Relaxed surfaces of CrOF (Pmmn)

Miller indices refer to the conventional cell with roughly a = 3.0 Å, b = 3.9 Å, c = 5.7 Å. A slab's termination, or an adsorbate's site, needn't be the most stable one. Unless it was free, the lattice is the bulk crystal's, which may come from another functional.

A (001) slab (4 Cr, 4 F and 4 O atoms), relaxed in r2SCAN+rVV10+U:
12
Lattice="2.9933 0 0 0 3.8776 0 0 0 24.0055" pbc="T T F"
F 2.245 0.969 7.14
Cr 0.748 0.969 8.374
O 0.748 2.908 8.774
O 2.245 0.969 9.689
Cr 2.245 2.908 10.092
F 0.748 2.908 11.327
F 2.245 0.969 12.679
Cr 0.748 0.969 13.913
O 0.748 2.908 14.316
O 2.245 0.969 15.231
Cr 2.245 2.908 15.631
F 0.748 2.908 16.865
